Relaxed structures from a DFT study of these cases:
- N on O's site with added F near the interface of amorphous SiO2 on amorphous InGaZnO4 (model 2)
- N on O's site near the interface of amorphous SiO2 on amorphous InGaZnO4 (model 2)

They can include metastable forms and reference structures, such as a clean host or a free molecule. Learned potentials proposed many of the starting structures, and made any amorphous part.

A periodic cell (FGa20In20NO149Si35Zn20, charge +3, net moment 1 μB), relaxed in HSE06:
246
Lattice="11 0 0 0 11 0 0 0 26.7144" pbc="T T T"
In 8.232 5.814 0.011
O 1.326 7.015 0.114
In 10.885 9.298 0.09
Zn 8.944 1.317 0.2
O 6.957 1.526 0.155
Zn 10.659 3.61 0.541
O 7.177 4.018 0.552
O 6.577 6.974 0.702
Zn 5.835 0.186 0.848
O 6.776 9.539 0.843
Ga 2.501 10.712 1.039
Zn 2.839 7.878 1.079
O 9.633 10.744 1.052
O 9.842 8.067 1.409
Zn 2.303 2.722 1.593
O 4.183 0.192 1.72
Zn 10.983 6.526 1.706
O 9.537 2.59 1.832
O 3.904 6.506 1.77
O 1.536 9.268 1.77
O 0.935 4.325 1.915
O 1.561 1.022 2.092
O 9.057 5.538 2.053
In 8.436 9.389 2.263
Zn 10.482 0.867 2.46
In 7.872 3.619 2.581
In 5.706 6.785 2.62
O 3.527 3.536 2.728
In 2.782 5.412 3.128
O 1.19 6.901 3.289
O 6.643 2.187 3.414
O 7.426 7.792 3.425
Ga 4.531 10.372 3.369
In 0.011 3.662 3.637
O 6.763 5.224 3.643
Ga 1.658 8.73 3.6
O 3.563 8.841 3.638
O 6.341 10.356 3.564
Zn 4.751 2.482 3.728
O 8.876 10.921 3.666
Ga 8.556 6.203 3.79
Zn 1.861 0.892 4.146
O 0.127 1.744 4.225
O 3.792 0.736 4.385
O 9.18 4.216 4.374
Ga 7.312 0.805 4.458
O 4.323 6.311 4.528
O 0.892 10.121 4.599
O 1.596 4.629 4.883
Zn 6.866 8.956 4.94
O 9.659 6.885 5.041
Zn 10.084 0.278 5.186
O 4.557 3.624 5.339
Ga 5.703 5.091 5.259
In 0.554 6.46 5.545
Ga 3.8 7.843 5.513
O 1.916 8.059 5.587
O 8.592 1.456 5.856
O 5.078 9.16 5.861
Ga 2.841 3.739 6.009
O 6.192 0.784 6.069
O 6.431 6.52 6.249
O 8.143 9.538 6.235
O 2.386 1.965 6.296
In 8.976 3.427 6.317
In 4.189 0.227 6.397
O 6.887 4.011 6.493
Ga 1.058 9.61 6.492
O 0.015 0.123 6.925
Zn 6.067 2.436 7.142
O 10.845 3.177 7.226
Zn 7.901 0.245 7.312
Ga 0.87 1.672 7.344
O 2.654 10.152 7.341
O 3.95 7.358 7.418
Zn 5.894 8.079 7.394
O 1.142 6.112 7.512
O 10.758 8.482 7.539
Ga 7.282 5.599 7.579
Ga 8.895 8.64 7.611
O 3.324 4.399 7.67
O 8.993 4.973 7.811
O 4.659 1.418 8.166
Zn 10.959 4.787 8.297
Ga 2.903 6.099 8.359
O 7.694 7.405 8.422
Zn 3.33 2.73 8.709
O 7.339 1.676 8.779
In 3.508 9.042 8.874
O 5.584 9.395 8.866
O 8.375 9.929 8.902
O 1.637 1.836 9.039
Ga 0.402 7.563 9.061
O 6.876 4.905 9.317
O 2.19 7.574 9.454
In 5.791 0.453 9.635
O 10.398 6.177 9.658
F 1.775 4.932 9.797
Ga 8.682 5.523 9.853
O 9.972 1.245 10.017
O 4.301 6.145 9.998
Ga 8.472 2.295 10.153
Zn 9.736 10.334 10.212
In 7.112 8.586 10.329
O 4.072 3.444 10.415
Ga 5.427 4.716 10.374
Ga 0.655 1.728 10.539
O 0.019 8.861 10.499
O 9.191 3.918 10.691
O 3.423 10.034 10.743
N 3.912 1.26 11.061
Ga 2.587 4.173 11.239
O 8.171 6.805 11.17
O 6.108 10.321 11.315
O 7.429 1.817 11.601
Ga 4.008 6.869 11.649
In 1.624 9.577 11.645
O 1.132 3.168 11.694
O 8.638 9.466 11.683
O 0.875 0.559 11.922
O 5.624 7.772 12.032
O 3.899 1.385 12.198
Zn 10.446 4.433 12.164
O 5.973 4.67 12.165
In 9.915 7.838 12.229
O 3.232 5.293 12.546
O 0.099 6.179 12.539
O 2.918 8.011 12.5
In 4.491 9.637 12.691
In 7.568 10.994 12.657
Zn 7.24 3.219 12.875
In 7.107 6.331 12.939
O 0.523 8.885 13.415
In 1.043 1.848 13.562
O 8.437 4.616 13.61
Zn 1.59 6.676 13.578
O 2.645 10.43 13.649
O 9.044 0.59 13.876
O 10.574 3.279 13.912
In 4.532 4.361 13.928
O 8.579 7.459 13.913
O 5.766 10.936 13.922
O 5.768 2.622 14.101
O 2.676 2.886 14.39
O 5.613 6.117 14.439
Si 1.387 9.807 14.46
Si 9.409 3.994 14.797
O 0.385 0.091 14.867
Si 5.641 1.208 14.956
Si 9.723 10.929 15.152
O 2.284 6.475 15.291
Si 8.418 8.05 15.42
O 9.274 9.411 15.417
O 8.417 3.003 15.576
O 4.252 8.167 15.562
O 6.805 8.17 15.628
Si 5.524 7.189 15.689
O 4.239 1.289 15.767
O 1.77 9.049 15.805
Si 3.266 2.57 15.876
O 10.056 4.983 15.905
O 6.809 1.065 16.057
O 4.175 3.963 16.119
Si 2.736 7.769 16.102
O 9.396 0.751 16.486
Si 8.16 1.774 16.589
O 8.911 7.142 16.629
O 2.155 2.362 16.976
O 5.402 6.211 16.968
Si 9.546 5.793 17.231
Si 4.873 4.758 17.423
O 2.816 7.625 17.689
O 6.084 3.849 17.913
O 8.446 4.932 18.026
O 8.094 2.297 18.101
O 0.438 0.93 18.284
O 10.68 6.226 18.276
Si 1.7 1.938 18.47
Si 7.548 3.73 18.606
O 3.756 4.867 18.552
O 1.261 3.279 19.237
O 2.893 1.157 19.253
Si 2.733 7.995 19.251
O 9.879 9.841 19.307
O 3.17 9.52 19.521
Si 10.796 0.165 19.558
Si 10.997 6.67 19.809
O 1.247 7.679 19.775
Si 3.893 5.435 20.081
O 3.72 7.028 20.071
O 7.483 3.757 20.207
Si 2.668 10.873 20.242
O 9.886 1.222 20.39
O 9.826 7.523 20.538
O 1.079 10.763 20.475
O 5.365 5.18 20.602
O 0.281 5.298 20.633
Si 1.312 4.05 20.658
Si 9.365 9.065 20.67
O 2.786 4.651 20.941
O 7.774 9.088 21.007
Si 6.544 4.411 21.353
O 3.378 0.112 21.664
Si 9.39 0.674 21.831
O 1.02 2.938 21.792
O 7.777 0.58 21.939
O 9.902 10.088 21.872
O 5.875 3.244 22.246
O 7.342 5.495 22.209
O 5.642 9.949 22.186
Si 7.236 10.055 22.211
Si 4.41 10.747 22.837
O 10.001 1.653 22.956
Si 0.435 2.376 23.168
O 9.588 5.04 23.407
O 8.805 7.438 23.379
O 4.994 1.083 23.538
Si 8.221 5.922 23.481
Si 5.342 2.65 23.622
O 7.78 9.745 23.72
O 1.323 1.299 24.015
O 3.729 9.836 23.994
O 3.951 3.356 24.146
O 0.463 3.584 24.242
O 0.886 6.112 24.397
Si 8.817 8.694 24.388
Si 10.731 4.984 24.507
O 6.476 2.929 24.759
O 7.457 5.676 24.854
O 3.137 7.405 24.925
O 10.229 9.242 24.884
Si 3.94 8.79 25.194
O 5.526 8.48 25.378
Si 2.031 6.374 25.499
Si 1.112 1.371 25.618
Si 3.454 3.529 25.66
O 8.11 8.163 25.794
O 2.775 4.965 25.904
O 10.135 5.027 26.049
O 10.702 1.946 26.171
O 2.33 2.409 26.218
O 1.375 10.914 26.267
Si 6.332 2.968 26.364
Si 6.661 8.312 26.492
O 4.724 3.177 26.641
O 3.488 9.344 26.647

A periodic cell (FGa20In20NO149Si35Zn20, charge +2, net moment 2 μB), relaxed in HSE06:
246
Lattice="11 0 0 0 11 0 0 0 26.7144" pbc="T T T"
O 1.328 7.044 0.032
O 3.501 9.256 0.027
In 10.972 9.238 0.087
Zn 8.966 1.237 0.219
O 6.953 1.454 0.231
Zn 10.649 3.559 0.51
O 7.187 3.962 0.516
O 6.599 6.931 0.664
O 6.857 9.502 0.866
O 9.717 10.684 1.04
Zn 5.908 0.131 1.091
Ga 2.53 10.669 1.106
Zn 2.772 7.784 1.189
O 9.862 7.994 1.336
Zn 2.318 2.7 1.615
O 3.976 6.434 1.748
Zn 10.992 6.465 1.673
O 4.19 0.144 1.838
O 9.531 2.51 1.775
O 0.954 4.25 1.847
O 1.51 9.269 1.8
O 9.068 5.477 1.927
O 1.585 1.002 2.141
In 8.541 9.321 2.252
Zn 10.506 0.844 2.488
In 7.903 3.566 2.538
In 5.758 6.756 2.59
O 3.451 3.455 2.908
O 1.379 6.883 2.996
In 2.848 5.411 3.166
O 6.66 2.154 3.418
O 7.453 7.77 3.38
Ga 4.507 10.325 3.502
In 0.127 3.661 3.629
O 6.818 5.192 3.603
Ga 1.593 8.642 3.626
O 6.333 10.343 3.59
O 8.912 10.91 3.602
Ga 8.623 6.181 3.652
O 3.52 8.798 3.703
Zn 4.774 2.419 3.81
Zn 1.863 0.878 4.206
O 9.247 4.226 4.235
O 0.131 1.752 4.285
Ga 7.359 0.758 4.446
O 3.788 0.696 4.543
O 4.382 6.257 4.545
O 9.919 7.065 4.523
O 0.896 10.094 4.613
O 1.563 4.71 4.926
Zn 6.938 8.888 4.961
Zn 10.059 0.138 5.223
Ga 5.817 5.104 5.264
O 4.674 3.59 5.433
Ga 3.756 7.8 5.488
O 1.83 7.934 5.544
O 8.634 1.433 5.808
In 0.286 6.434 5.841
O 5.12 9.1 5.829
Ga 2.87 3.824 5.962
O 6.257 0.822 6.086
O 6.598 6.598 6.132
O 8.302 9.662 6.088
In 9.049 3.394 6.163
O 2.289 2.128 6.398
In 4.364 0.07 6.509
O 7.046 4.091 6.489
Ga 1.131 9.568 6.473
O 9.474 5.353 6.922
O 0.072 0.065 6.959
Zn 5.971 2.573 6.995
O 3.903 7.313 7.342
O 2.723 10.081 7.335
Zn 7.832 0.41 7.38
Ga 0.815 1.657 7.426
Ga 7.736 5.802 7.362
Zn 5.844 7.897 7.385
O 10.815 8.406 7.453
Ga 8.978 8.809 7.526
O 10.562 2.987 7.585
O 3.408 4.465 7.6
O 1.14 6.013 7.671
O 4.707 1.436 8.156
Zn 10.853 4.711 8.345
O 7.947 7.484 8.288
Ga 2.933 6.085 8.398
Zn 3.291 2.736 8.476
O 7.37 1.928 8.817
O 5.602 9.138 8.813
O 8.443 10.092 8.8
In 3.56 9.029 8.937
Ga 0.396 7.524 9.048
O 1.701 1.777 9.09
O 7.214 5.09 9.088
O 2.179 7.582 9.442
O 10.33 6.14 9.595
F 2.128 4.754 9.898
O 4.419 6.287 9.879
O 4.583 3.444 10.01
In 5.658 1.454 10.062
Ga 8.548 2.461 10.14
Ga 5.663 4.947 10.077
Ga 8.64 5.732 10.117
O 9.993 1.338 10.18
In 7.092 8.936 10.199
Zn 9.769 10.43 10.18
O 10.932 8.854 10.459
Ga 0.74 1.71 10.607
O 9.243 4.057 10.717
O 3.347 10.039 10.754
Ga 3.027 3.768 11.216
O 8.079 7.116 11.183
O 6.035 10.694 11.155
O 7.328 2.082 11.564
Ga 3.972 6.859 11.581
In 1.585 9.492 11.629
O 8.557 9.68 11.622
O 1.252 3.159 11.717
N 3.851 1.981 11.796
O 6.202 4.978 11.829
O 0.873 0.511 11.99
Zn 10.64 4.45 12.062
O 5.427 7.981 12.121
O 2.608 7.751 12.307
In 9.786 7.992 12.262
O 3.432 5.138 12.39
In 4.5 9.919 12.546
In 7.562 0.233 12.592
O 10.869 6.243 12.601
O 3.545 1.244 12.7
Zn 6.988 3.511 12.879
In 6.953 6.552 12.938
O 0.378 8.906 13.387
Zn 1.475 6.677 13.456
In 0.952 1.889 13.565
O 8.3 4.796 13.654
O 2.67 10.114 13.708
O 5.815 0.161 13.843
O 9.142 0.591 13.811
O 10.488 3.366 13.815
O 8.414 7.668 13.923
O 5.602 2.883 14.147
In 4.048 4.698 14.284
O 5.549 6.188 14.509
Si 1.33 9.682 14.461
O 2.477 2.983 14.556
Si 9.335 4.109 14.709
O 0.425 0.022 14.932
Si 5.607 1.413 14.896
O 2.51 6.274 15.087
Si 9.74 10.96 15.142
O 8.399 3.084 15.518
Si 8.352 8.136 15.477
O 9.206 9.492 15.508
O 4.199 1.306 15.71
O 4.195 8.149 15.745
O 1.587 8.713 15.719
Si 5.492 7.199 15.808
O 6.755 8.192 15.814
Si 3.176 2.517 15.943
O 10.042 5.02 15.867
O 6.769 1.22 16.012
Si 2.698 7.581 16.067
O 4.045 3.922 16.287
O 9.399 0.855 16.425
Si 8.156 1.867 16.53
O 8.944 7.187 16.607
O 2.108 2.201 17.048
O 5.333 6.152 17.041
Si 9.506 5.802 17.192
Si 4.823 4.704 17.535
O 2.616 7.356 17.654
O 6.042 3.79 17.964
O 8.348 4.988 17.963
O 8.133 2.351 18.063
O 0.377 0.839 18.345
O 10.627 6.154 18.282
Si 1.647 1.831 18.541
Si 7.535 3.749 18.593
O 3.725 4.779 18.677
Si 2.627 7.863 19.196
O 2.831 1.048 19.329
O 1.256 3.208 19.269
O 9.793 9.753 19.338
O 3.049 9.408 19.37
Si 10.732 0.058 19.603
Si 10.918 6.572 19.825
O 1.173 7.575 19.81
O 3.659 6.983 20.06
O 7.472 3.79 20.192
Si 3.841 5.394 20.181
Si 2.601 10.707 20.233
O 9.852 1.133 20.439
O 9.748 7.429 20.55
O 1.016 10.604 20.494
O 0.2 5.194 20.636
Si 1.264 3.975 20.692
O 5.313 5.174 20.718
Si 9.298 8.973 20.706
O 2.71 4.63 21.027
O 7.714 9.008 21.056
Si 6.56 4.421 21.375
O 3.329 10.853 21.651
O 0.98 2.831 21.791
Si 9.359 0.587 21.881
O 9.858 9.994 21.9
O 7.744 0.508 21.973
O 7.401 5.524 22.158
O 5.954 3.244 22.293
O 5.617 9.852 22.272
Si 7.206 9.985 22.268
Si 4.365 10.666 22.863
O 9.994 1.553 23.003
Si 0.427 2.291 23.192
O 4.915 1.08 23.41
O 9.645 5.025 23.358
Si 8.279 5.905 23.447
O 8.864 7.422 23.375
Si 5.347 2.608 23.622
O 7.791 9.703 23.761
O 1.351 1.241 24.026
O 3.716 9.856 24.102
O 3.983 3.348 24.164
O 0.476 3.53 24.221
O 0.952 6.055 24.345
Si 8.858 8.665 24.405
Si 10.776 4.949 24.474
O 6.469 2.776 24.788
O 7.487 5.611 24.791
O 3.195 7.384 24.903
O 10.262 9.229 24.889
Si 3.96 8.771 25.271
O 5.557 8.503 25.405
Si 2.072 6.367 25.466
Si 1.152 1.327 25.635
Si 3.473 3.516 25.678
O 8.137 8.101 25.782
O 2.805 4.957 25.909
O 10.167 4.991 26.001
O 10.726 1.887 26.147
O 2.346 2.398 26.222
O 1.458 10.887 26.29
Si 6.332 2.874 26.394
Si 6.702 8.296 26.503
O 4.729 3.142 26.67
In 8.24 5.765 26.667

A periodic cell (FGa20In20NO149Si35Zn20, charge +1, net moment 1 μB), relaxed in HSE06:
246
Lattice="11 0 0 0 11 0 0 0 26.7144" pbc="T T T"
In 8.318 5.866 0.026
O 3.479 9.243 -0.001
In 10.98 9.182 0.072
Zn 9.026 1.294 0.228
O 6.966 1.549 0.175
Zn 10.736 3.657 0.537
O 7.216 4.035 0.518
O 6.604 6.99 0.676
Zn 5.857 0.217 0.881
O 6.793 9.564 0.877
O 9.725 10.699 1.026
Ga 2.528 10.647 1.093
Zn 2.688 7.718 1.151
O 9.741 8.026 1.316
Zn 2.41 2.624 1.691
O 3.94 6.393 1.653
O 4.219 0.151 1.763
O 9.579 2.556 1.785
O 1.496 9.269 1.799
O 1.073 4.159 1.908
O 9.045 5.488 1.99
O 1.622 0.959 2.19
Zn 10.7 6.721 2.288
In 8.466 9.39 2.263
Zn 10.546 0.822 2.481
In 7.888 3.542 2.53
In 5.692 6.763 2.57
O 3.579 3.442 2.909
O 1.475 6.926 2.942
In 2.838 5.344 3.095
O 7.421 7.772 3.387
Ga 4.558 10.383 3.432
O 6.664 2.15 3.459
In 0.079 3.63 3.606
O 6.768 5.163 3.582
Ga 1.699 8.684 3.624
O 8.907 10.935 3.607
Ga 8.461 6.132 3.726
O 3.596 8.849 3.7
O 6.348 10.333 3.769
Zn 4.822 2.48 3.981
O 9.2 4.175 4.233
Zn 1.875 0.896 4.31
O 0.108 1.731 4.293
O 10.02 6.909 4.29
O 4.437 6.304 4.385
O 3.838 0.717 4.502
Ga 7.348 0.782 4.519
O 0.903 10.077 4.608
O 1.543 4.67 4.929
Zn 6.902 8.787 5.056
Zn 10.05 0.142 5.218
Ga 5.774 5.178 5.281
Ga 3.777 7.739 5.481
O 1.855 7.885 5.489
O 4.609 3.713 5.559
O 8.614 1.408 5.842
In 0.311 6.398 5.804
Ga 2.789 3.752 6.049
O 6.742 6.662 6
O 5.103 9.027 5.975
O 8.265 9.664 6.147
O 6.177 1.019 6.244
In 9.093 3.369 6.16
O 2.286 1.963 6.308
O 7.119 4.166 6.439
Ga 1.08 9.518 6.449
In 4.369 0.035 6.452
O 9.594 5.371 6.818
O 0.027 0.025 6.953
O 4.105 6.74 7.061
O 2.704 9.958 7.186
Zn 6.149 2.734 7.298
Ga 7.842 5.816 7.282
Zn 7.808 0.338 7.405
Ga 0.82 1.592 7.419
O 10.787 8.38 7.415
O 10.634 2.988 7.544
Zn 5.781 7.736 7.459
Ga 8.948 8.796 7.592
O 1.216 6.125 7.66
O 2.93 4.182 7.808
Zn 0.064 4.677 8.309
O 7.952 7.421 8.264
Ga 3.011 6.03 8.363
O 4.412 0.629 8.516
Zn 3.38 2.416 8.556
O 7.467 1.793 8.787
O 8.314 9.982 8.894
O 5.215 3.2 9.026
O 7.353 5.054 9.015
Ga 0.523 7.494 8.982
O 5.447 8.729 9.025
In 3.572 9.531 9.018
O 1.661 1.641 9.093
O 2.354 7.753 9.31
O 10.435 6.086 9.517
Ga 5.761 4.72 9.916
O 4.305 5.87 9.864
In 5.704 1.339 10.049
F 1.875 4.891 10.045
Ga 8.774 5.634 10.042
O 9.993 1.191 10.125
Ga 8.596 2.354 10.139
Zn 9.674 10.295 10.225
In 6.962 8.709 10.385
O 10.91 8.742 10.437
Ga 0.711 1.581 10.617
O 9.28 3.953 10.72
O 3.16 10.288 10.857
O 8.237 6.923 11.208
N 3.966 2.334 11.278
Ga 2.748 3.881 11.282
O 5.936 10.597 11.271
Ga 4.046 6.858 11.43
O 7.386 1.918 11.55
In 1.52 9.379 11.589
O 1.119 3.068 11.737
O 6.175 4.707 11.719
O 8.517 9.529 11.704
O 5.661 7.651 11.842
O 0.774 0.418 12.022
Zn 10.563 4.362 12.166
O 3.54 1.672 12.331
O 2.756 7.812 12.27
In 9.827 7.855 12.309
O 3.297 5.206 12.451
In 7.513 0.09 12.633
O 10.99 6.157 12.609
In 4.232 10.61 12.593
Zn 7.016 3.337 12.831
In 7.001 6.314 12.838
Zn 1.676 6.562 13.34
O 0.43 8.896 13.371
In 1.074 1.8 13.555
O 8.331 4.596 13.652
O 2.552 10.471 13.849
O 5.759 0.281 13.915
O 10.539 3.244 13.911
O 8.447 7.441 13.927
O 8.948 0.584 13.95
O 5.622 2.947 14.215
In 4.107 4.653 14.244
O 5.571 6.161 14.442
Si 1.267 9.747 14.484
O 2.49 3.017 14.563
Si 9.373 3.99 14.767
O 0.29 0.007 14.984
Si 5.591 1.498 14.996
O 2.536 6.275 15.097
Si 9.631 10.898 15.205
Si 8.343 8.025 15.43
O 9.222 9.364 15.426
O 8.484 3.003 15.665
Si 5.495 7.203 15.714
O 4.207 8.164 15.667
O 6.751 8.202 15.715
O 1.616 8.75 15.692
O 4.167 1.374 15.772
O 10.036 5.005 15.868
Si 3.149 2.593 15.974
Si 2.715 7.604 16.027
O 6.697 1.269 16.141
O 4.044 3.972 16.306
O 9.253 0.662 16.568
O 8.85 7.125 16.644
Si 8.128 1.803 16.657
O 5.362 6.188 16.983
O 2.057 2.296 17.059
Si 9.509 5.775 17.201
Si 4.843 4.765 17.528
O 2.656 7.428 17.629
O 6.055 3.849 17.986
O 8.417 4.926 18.023
O 8.086 2.309 18.184
O 0.354 0.92 18.347
O 10.638 6.191 18.267
Si 1.622 1.911 18.553
Si 7.531 3.748 18.651
O 3.747 4.869 18.673
Si 2.627 7.94 19.164
O 2.813 1.124 19.326
O 1.241 3.287 19.285
O 9.778 9.822 19.332
O 3.051 9.486 19.352
Si 10.721 0.122 19.599
Si 10.922 6.639 19.802
O 1.161 7.66 19.757
O 3.637 7.065 20.062
O 7.45 3.841 20.247
Si 3.846 5.481 20.176
Si 2.595 10.775 20.223
O 9.86 1.198 20.452
O 9.745 7.492 20.526
O 1.01 10.658 20.477
O 0.221 5.283 20.646
Si 1.272 4.052 20.708
O 5.321 5.288 20.717
Si 9.291 9.033 20.697
O 2.728 4.695 21.023
O 7.707 9.075 21.048
Si 6.524 4.492 21.406
O 3.317 10.926 21.644
O 0.99 2.901 21.801
Si 9.371 0.642 21.89
O 9.858 10.046 21.894
O 7.755 0.577 21.97
O 7.35 5.565 22.238
O 5.611 9.951 22.249
O 5.86 3.31 22.273
Si 7.2 10.058 22.258
Si 4.352 10.741 22.861
O 10.018 1.596 23.013
Si 0.446 2.346 23.205
O 4.883 1.154 23.431
O 9.619 5.066 23.372
O 8.839 7.477 23.388
Si 8.265 5.957 23.5
Si 5.295 2.691 23.628
O 7.777 9.768 23.747
O 1.377 1.305 24.04
O 3.72 9.914 24.092
O 3.939 3.431 24.173
O 0.478 3.588 24.221
O 0.94 6.11 24.251
Si 8.84 8.733 24.407
Si 10.775 5.005 24.469
O 6.445 2.888 24.759
O 3.241 7.411 24.779
O 7.519 5.69 24.873
O 10.245 9.296 24.878
Si 3.955 8.798 25.241
Si 2.054 6.475 25.365
O 5.558 8.558 25.39
Si 1.18 1.383 25.656
Si 3.446 3.619 25.695
O 8.121 8.202 25.791
O 2.737 5.051 25.886
O 10.201 5.047 26.003
O 10.762 1.964 26.162
O 2.373 2.454 26.244
O 1.466 10.934 26.293
Si 6.341 2.99 26.37
Si 6.682 8.347 26.51
O 1.306 7.269 26.555
O 4.739 3.272 26.655

A periodic cell (FGa20In20NO149Si35Zn20, charge +1, net moment 1 μB), relaxed in HSE06:
246
Lattice="11 0 0 0 11 0 0 0 26.7144" pbc="T T T"
O 1.335 7.093 0.016
O 3.479 9.276 0.024
In 0.006 9.239 0.083
Zn 8.963 1.236 0.239
O 6.95 1.468 0.304
Zn 10.629 3.575 0.504
O 7.166 3.988 0.515
O 6.593 6.971 0.661
O 6.899 9.542 0.879
O 9.752 10.689 1.04
Ga 2.533 10.704 1.126
Zn 2.768 7.808 1.211
Zn 5.998 0.171 1.338
O 9.865 7.987 1.305
Zn 2.296 2.718 1.637
O 3.975 6.441 1.733
Zn 10.981 6.462 1.685
O 9.515 2.526 1.764
O 0.926 4.278 1.844
O 1.499 9.302 1.801
O 4.184 0.153 1.872
O 9.046 5.488 1.917
O 1.587 1.026 2.171
In 8.58 9.317 2.248
Zn 10.521 0.858 2.488
In 7.883 3.573 2.53
In 5.749 6.765 2.589
O 3.438 3.474 2.916
O 1.397 6.915 2.955
In 2.844 5.431 3.167
O 6.637 2.155 3.404
O 7.446 7.783 3.371
Ga 4.463 10.332 3.544
O 6.3 10.392 3.549
In 0.106 3.682 3.632
O 6.8 5.198 3.6
Ga 8.604 6.182 3.65
Ga 1.574 8.665 3.625
O 8.88 10.931 3.578
O 3.497 8.794 3.693
Zn 4.75 2.42 3.835
O 9.217 4.247 4.219
Zn 1.841 0.953 4.314
O 0.066 1.766 4.257
Ga 7.344 0.778 4.465
O 4.374 6.273 4.532
O 9.943 7.071 4.454
O 3.789 0.704 4.587
O 0.882 10.116 4.613
O 1.531 4.746 4.903
Zn 6.934 8.912 4.932
Zn 10.019 0.123 5.218
Ga 5.798 5.101 5.273
O 4.64 3.612 5.422
Ga 3.74 7.804 5.481
O 1.815 7.941 5.531
O 8.623 1.459 5.808
In 0.252 6.461 5.846
O 5.113 9.111 5.78
Ga 2.832 3.819 5.926
O 8.337 9.69 6.006
O 6.261 0.837 6.112
In 9.008 3.431 6.147
O 6.583 6.596 6.115
O 2.175 2.126 6.233
O 7.015 4.097 6.515
Ga 1.122 9.586 6.467
In 4.382 0.073 6.559
O 0.055 0.079 6.95
O 9.443 5.404 6.884
Zn 5.986 2.583 7.125
O 3.898 7.311 7.334
O 2.717 10.069 7.32
Zn 7.826 0.485 7.408
Ga 0.782 1.691 7.386
Ga 7.722 5.854 7.381
Zn 5.845 7.932 7.354
O 10.801 8.408 7.415
O 10.534 3.027 7.534
Ga 8.983 8.867 7.473
O 3.329 4.475 7.557
O 1.097 6.028 7.678
O 4.653 1.473 8.161
O 7.871 7.596 8.211
Zn 10.801 4.724 8.343
Ga 2.902 6.083 8.395
Zn 3.297 2.816 8.536
O 5.581 9.253 8.719
O 8.478 10.158 8.747
O 7.279 1.949 8.856
In 3.554 9.001 8.922
O 1.675 1.851 9.026
Ga 0.361 7.509 9.03
O 7.22 5.159 9.094
O 2.153 7.565 9.432
O 10.246 6.151 9.552
O 4.628 3.576 9.926
F 2.183 4.778 9.907
O 4.449 6.405 9.896
O 9.967 1.372 10.056
Ga 5.676 5.043 10.117
In 7.113 9.034 10.081
In 5.539 1.504 10.171
Ga 8.491 2.445 10.166
Ga 8.619 5.69 10.211
Zn 9.797 10.462 10.187
O 10.881 8.818 10.409
Ga 0.695 1.767 10.546
O 3.288 9.97 10.727
O 9.223 4.024 10.759
O 8.011 7.168 11.129
O 6.035 10.655 11.146
Ga 3.057 3.729 11.237
N 3.883 1.988 11.595
O 7.351 2.05 11.623
Ga 3.821 6.923 11.56
In 1.509 9.472 11.602
O 8.566 9.688 11.572
O 1.234 3.147 11.697
O 0.763 0.459 11.845
O 6.347 4.994 11.845
In 9.747 7.946 12.233
O 5.223 8.054 12.194
Zn 10.485 4.315 12.297
O 2.426 7.716 12.317
O 3.486 5.157 12.358
O 3.429 1.203 12.517
In 4.402 10.112 12.52
In 7.535 0.182 12.601
O 10.811 6.177 12.596
In 6.745 6.758 12.83
Zn 7.135 3.527 12.936
O 0.265 8.92 13.346
In 1.323 1.737 13.428
Zn 1.414 6.554 13.476
O 8.645 4.465 13.705
O 2.508 10.219 13.705
O 5.773 0.19 13.841
O 8.336 7.577 13.866
O 8.954 0.368 14.006
O 10.75 3.058 13.966
O 5.662 2.906 14.155
In 4.127 4.661 14.237
O 2.609 3.047 14.537
O 5.608 6.154 14.535
Si 1.214 9.635 14.456
Si 9.594 3.8 14.84
Si 5.612 1.434 14.898
O 0.33 10.904 15.043
O 2.542 6.195 15.061
Si 9.678 10.745 15.266
Si 8.344 7.947 15.451
O 1.564 8.59 15.628
O 9.336 9.193 15.583
O 4.201 1.325 15.71
O 8.642 2.868 15.728
O 4.197 8.113 15.703
Si 5.511 7.189 15.811
O 6.769 8.19 15.818
O 6.727 1.218 16.046
Si 3.231 2.575 15.951
O 10.274 4.803 15.956
Si 2.708 7.517 16.013
O 4.135 3.94 16.308
O 8.781 6.806 16.471
O 9.238 0.494 16.622
Si 8.146 1.668 16.655
O 2.135 2.274 17.037
O 5.362 6.187 17.078
Si 9.599 5.622 17.186
Si 4.903 4.717 17.549
O 2.627 7.34 17.613
O 6.157 3.846 17.956
O 8.606 4.732 18.088
O 8.039 2.148 18.192
O 10.644 6.268 18.227
O 0.394 0.898 18.321
Si 1.678 1.872 18.52
Si 7.597 3.624 18.657
O 3.806 4.748 18.701
Si 2.659 7.87 19.144
O 2.857 1.065 19.296
O 1.294 3.236 19.275
O 3.073 9.422 19.31
O 9.803 9.8 19.323
Si 10.752 0.1 19.571
Si 10.94 6.62 19.782
O 1.217 7.594 19.793
O 3.708 7.004 20.006
Si 3.877 5.418 20.178
Si 2.625 10.713 20.186
O 7.454 3.72 20.25
O 9.894 1.174 20.434
O 1.04 10.618 20.443
O 9.785 7.477 20.534
O 0.2 5.227 20.581
Si 1.278 4.024 20.683
Si 9.326 9.016 20.693
O 5.33 5.202 20.766
O 2.714 4.697 21.022
O 7.743 9.044 21.052
Si 6.569 4.421 21.407
O 3.349 10.835 21.611
O 0.994 2.896 21.801
Si 9.39 0.624 21.869
O 9.889 10.034 21.888
O 7.774 0.543 21.959
O 7.44 5.529 22.149
O 5.645 9.886 22.27
Si 7.233 10.022 22.262
O 5.95 3.276 22.351
Si 4.367 10.673 22.844
O 10.014 1.594 22.994
Si 0.445 2.335 23.197
O 4.881 1.1 23.388
O 9.678 5.062 23.355
Si 8.302 5.925 23.443
O 8.865 7.449 23.371
Si 5.331 2.612 23.656
O 7.821 9.742 23.753
O 1.362 1.276 24.029
O 3.717 9.861 24.08
O 3.977 3.363 24.198
O 0.49 3.561 24.238
O 0.978 6.082 24.345
Si 8.868 8.689 24.406
Si 10.796 4.985 24.485
O 6.45 2.734 24.829
O 7.505 5.617 24.781
O 3.229 7.399 24.902
O 10.277 9.239 24.888
Si 3.966 8.803 25.278
O 5.567 8.566 25.418
Si 2.093 6.4 25.47
Si 1.149 1.355 25.641
Si 3.467 3.54 25.71
O 8.133 8.127 25.772
O 2.812 4.989 25.93
O 10.174 5.028 26.003
O 10.713 1.904 26.137
O 2.327 2.434 26.239
O 1.468 10.921 26.297
Si 6.317 2.865 26.434
Si 6.711 8.347 26.516
O 4.716 3.154 26.702
In 8.228 5.791 26.668
